Relaxed structures: Pm-3m CuAu3(111) on C2/c SnNb2O6(100)

2 cells of CuAu3(111) on 2 of SnNb2O6(100), with [10-1] along [001]; the film is strained by −0.4% and −1.8% in the plane and +1.6% along its normal. The learned potential PET-MAD placed the film on the substrate, for up to three pairs of terminations. DFT then relaxed up to 6 Å on each side of the interface, with the rest of the substrate held and the rest of the film rigid, and the same atoms of each slab alone.

The interface (30 Au, 10 Cu, 24 Nb, 72 O and 12 Sn atoms), relaxed in r2SCAN+rVV10:
148
Lattice="0 5.5504 0 -9.7528 0 0 0 0 50.4" pbc="T T F"
Sn -8.751 0.714 7.001
Sn -3.874 0.714 7.001
O -7.778 4.568 7.774
O -2.902 4.568 7.774
O -7.14 1.699 7.895
O -2.263 1.699 7.895
O -4.956 0.149 8.852
O -0.079 0.149 8.852
O -9.644 2.809 8.944
O -4.768 2.809 8.944
Nb -6.218 1.459 9.447
Nb -1.342 1.459 9.447
Nb -8.487 4.153 9.41
Nb -3.611 4.153 9.41
O -7.567 0.389 10.337
O -2.691 0.389 10.337
O -7.039 3.182 10.309
O -2.163 3.182 10.309
O -9.501 4.394 11.312
O -4.625 4.394 11.312
O -5.158 1.603 11.371
O -0.281 1.603 11.371
Nb -8.583 0.624 12.213
Nb -3.706 0.624 12.213
Nb -6.046 3.399 12.213
Nb -1.17 3.399 12.213
O -7.517 2.053 12.671
O -2.641 2.053 12.671
O -7.112 4.829 12.671
O -2.236 4.829 12.671
O -9.366 0.192 13.87
O -4.489 0.192 13.87
O -5.263 2.967 13.87
O -0.387 2.967 13.87
Sn -6.017 1.088 15.107
Sn -1.141 1.088 15.107
Sn -8.612 3.863 15.107
Sn -3.736 3.863 15.107
O -9.366 1.984 16.343
O -4.489 1.984 16.343
O -5.263 4.759 16.343
O -0.387 4.759 16.343
O -7.517 0.122 17.542
O -2.641 0.122 17.542
O -7.112 2.897 17.542
O -2.236 2.897 17.542
Nb -8.583 1.551 18
Nb -3.706 1.551 18
Nb -6.046 4.326 18
Nb -1.17 4.326 18
O -5.183 0.594 18.85
O -0.307 0.594 18.85
O -9.446 3.369 18.85
O -4.569 3.369 18.85
O -7.621 1.731 19.903
O -2.745 1.731 19.903
O -7.008 4.506 19.903
O -2.131 4.506 19.903
Nb -6.144 0.774 20.752
Nb -1.268 0.774 20.752
Nb -8.485 3.55 20.752
Nb -3.608 3.55 20.752
O -5.079 2.203 21.21
O -0.203 2.203 21.21
O -9.55 4.978 21.21
O -4.674 4.978 21.21
O -6.928 0.342 22.409
O -2.051 0.342 22.409
O -7.702 3.117 22.409
O -2.825 3.117 22.409
Sn -8.455 1.238 23.646
Sn -3.579 1.238 23.646
Sn -6.174 4.013 23.646
Sn -1.298 4.013 23.646
O -6.928 2.134 24.882
O -2.051 2.134 24.882
O -7.702 4.909 24.882
O -2.825 4.909 24.882
O -5.079 0.272 26.081
O -0.203 0.272 26.081
O -9.55 3.047 26.081
O -4.674 3.047 26.081
Nb -6.139 1.696 26.53
Nb -1.265 1.694 26.528
Nb -8.469 4.463 26.55
Nb -3.596 4.467 26.552
O -7.027 3.484 27.397
O -2.148 3.487 27.389
O -7.554 0.68 27.459
O -2.686 0.688 27.453
O -5.145 1.911 28.423
O -0.262 1.91 28.421
O -9.484 4.691 28.404
O -4.624 4.695 28.407
Nb -8.578 0.947 29.307
Nb -3.703 0.955 29.31
Nb -5.977 3.632 29.322
Nb -1.092 3.631 29.306
O -7.398 2.263 29.812
O -2.523 2.276 29.806
O -2.344 4.936 29.933
O -7.237 4.917 29.995
O -4.977 3.318 30.813
O -0.128 3.337 30.828
O -9.357 0.49 30.904
O -4.439 0.477 30.919
Sn -3.462 4.387 31.728
Sn -8.403 4.423 31.771
Au -7.238 2.978 33.824
Au -7.226 0.243 33.895
Au -2.347 0.253 33.913
Au -9.698 1.604 33.914
Au -2.345 2.981 33.855
Cu -4.805 1.603 34.106
Au -4.873 4.382 34.096
Cu -9.699 4.389 34.167
Cu -1.532 1.623 36.243
Au -8.831 0.241 36.334
Au -6.412 1.633 36.287
Au -8.829 2.998 36.319
Au -3.933 2.99 36.343
Au -1.529 4.382 36.32
Au -3.944 0.221 36.354
Cu -6.423 4.394 36.355
Au -5.584 0.226 38.649
Au -0.707 0.226 38.649
Cu -8.022 1.613 38.649
Au -3.146 1.613 38.649
Au -5.584 3.001 38.649
Au -0.707 3.001 38.649
Au -8.022 4.388 38.649
Cu -3.146 4.388 38.649
Au -7.205 0.229 40.987
Au -2.326 0.219 40.987
Au -9.629 1.615 40.986
Cu -4.766 1.615 41.013
Au -7.202 2.994 40.987
Au -2.329 3.004 40.987
Cu -9.642 4.391 41.013
Au -4.752 4.39 40.986
Cu -1.498 1.616 43.21
Cu -6.375 4.391 43.21
Au -8.824 0.216 43.414
Au -3.946 0.239 43.413
Au -6.359 1.613 43.409
Au -8.822 3.014 43.413
Au -3.947 2.991 43.414
Au -1.483 4.389 43.409

The strained slab of Pm-3m CuAu3(111) alone (30 Au and 10 Cu atoms), relaxed in r2SCAN+rVV10:
40
Lattice="0 5.5504 0 -9.7528 0 0 0 0 23.04" pbc="T T F"
Au -7.149 0.202 6.838
Au -2.273 0.235 6.838
Au -9.617 1.606 6.825
Au -7.15 3.01 6.838
Au -2.273 2.977 6.838
Au -4.74 4.381 6.825
Cu -4.721 1.606 7.01
Cu -9.597 4.382 7.01
Au -8.782 0.224 9.204
Au -3.906 0.215 9.204
Au -6.356 1.607 9.206
Cu -1.466 1.607 9.185
Au -8.782 2.99 9.204
Au -3.906 3 9.204
Cu -6.342 4.383 9.185
Au -1.48 4.382 9.206
Au -5.522 0.221 11.519
Au -0.646 0.221 11.519
Cu -7.961 1.608 11.519
Au -3.084 1.608 11.519
Au -5.522 2.996 11.519
Au -0.646 2.996 11.519
Au -7.961 4.383 11.519
Cu -3.084 4.383 11.519
Au -7.144 0.224 13.856
Au -2.265 0.214 13.856
Au -9.567 1.61 13.856
Cu -4.704 1.611 13.883
Au -7.141 2.989 13.856
Au -2.268 3 13.856
Cu -9.581 4.386 13.883
Au -4.691 4.385 13.856
Cu -1.437 1.611 16.08
Cu -6.314 4.386 16.08
Au -8.762 0.211 16.283
Au -3.885 0.234 16.282
Au -6.298 1.609 16.279
Au -8.761 3.009 16.282
Au -3.886 2.986 16.283
Au -1.422 4.384 16.279
